Relaxed point defects in Mn2AlB2 (Cmmm)

Each is one defect in a periodic cell, named by the atoms that it adds and removes. Nearby atoms may have rearranged, and its site needn't be the most stable one. Unless it was free, the lattice is the bulk crystal's, which may come from another functional.

One Al vacancy (Al19B40Mn40), relaxed in r2SCAN:
99
Lattice="7.412 5.5397 5.8416 -7.412 5.5397 -5.8416 14.824 0 23.3663" pbc="T T T"
Mn -4.477 3.982 -2.936
Mn -4.477 7.098 -2.936
B -2.965 3.245 -1.465
Al -2.962 5.54 -1.458
B -2.965 7.835 -1.465
Mn -1.476 3.929 0.003
Mn -1.476 7.15 0.003
B 1.482 2.321 1.461
B -0.001 3.232 1.46
Al -0.002 5.54 1.46
B -0.001 7.848 1.46
B 1.482 8.758 1.461
Mn 1.482 3.941 2.925
Mn 1.482 7.138 2.925
B 1.482 2.293 4.385
B 2.963 3.227 4.377
Al 0.001 5.54 4.379
Al 2.964 5.54 4.379
B 2.963 7.852 4.377
B 1.482 8.786 4.385
Mn 2.971 1.596 5.845
Mn 1.482 3.941 5.841
Mn 4.439 3.94 5.836
Mn 1.482 7.138 5.841
Mn 4.439 7.139 5.836
Mn 2.971 9.484 5.845
B 4.45 2.307 7.302
B 2.962 3.238 7.302
B 5.932 3.255 7.302
Al 2.963 5.54 7.302
Al 5.894 5.54 7.302
B 2.962 7.841 7.302
B 5.932 7.825 7.302
B 4.45 8.772 7.302
Mn 7.441 3.982 8.747
Mn 7.441 7.098 8.747
Mn 5.936 1.611 8.76
Mn 4.439 3.941 8.767
Mn 4.439 7.139 8.767
Mn 5.936 9.469 8.76
B 7.414 2.312 10.219
B 5.93 3.245 10.218
Al 2.964 5.54 10.225
Al 5.926 5.54 10.225
B 5.93 7.835 10.218
B 7.414 8.767 10.219
Al 8.894 5.54 10.251
Mn 7.405 3.944 11.686
Mn 7.405 7.135 11.686
B 7.415 2.302 13.144
B 8.894 3.241 13.144
Al 5.927 5.54 13.144
Al 8.894 5.54 13.144
Al 11.862 5.54 13.144
B 8.894 7.839 13.144
B 7.415 8.778 13.144
Mn 8.894 1.599 14.604
Mn 7.406 3.944 14.601
Mn 10.383 3.944 14.601
Mn 7.406 7.136 14.601
Mn 10.383 7.136 14.601
Mn 8.894 9.481 14.604
Al 8.894 5.54 16.036
B 10.375 2.312 16.068
B 8.894 3.246 16.061
B 11.859 3.245 16.069
Al 11.862 5.54 16.062
B 8.894 7.833 16.061
B 11.859 7.835 16.069
B 10.375 8.767 16.068
Mn 11.853 1.611 17.528
Mn 13.35 3.94 17.52
Mn 10.348 3.981 17.54
Mn 10.348 7.098 17.54
Mn 13.35 7.139 17.52
Mn 11.853 9.469 17.528
B 13.339 2.307 18.985
B 11.856 3.255 18.985
Al 11.895 5.54 18.985
Al 14.826 5.54 18.985
B 11.856 7.825 18.985
B 13.339 8.772 18.985
Mn 13.35 3.941 20.451
Mn 13.35 7.139 20.451
B 13.342 2.295 21.91
B 14.826 3.227 21.91
Al 14.825 5.54 21.908
B 14.826 7.852 21.91
B 13.342 8.784 21.91
Mn 14.853 1.558 23.381
Mn 16.306 3.942 23.362
Mn 16.306 7.138 23.362
Mn 14.853 9.521 23.381
B 17.79 3.232 24.827
Al 17.791 5.54 24.827
B 17.79 7.848 24.827
Mn 19.265 3.929 26.284
Mn 19.265 7.15 26.284
Al 20.751 5.54 27.745
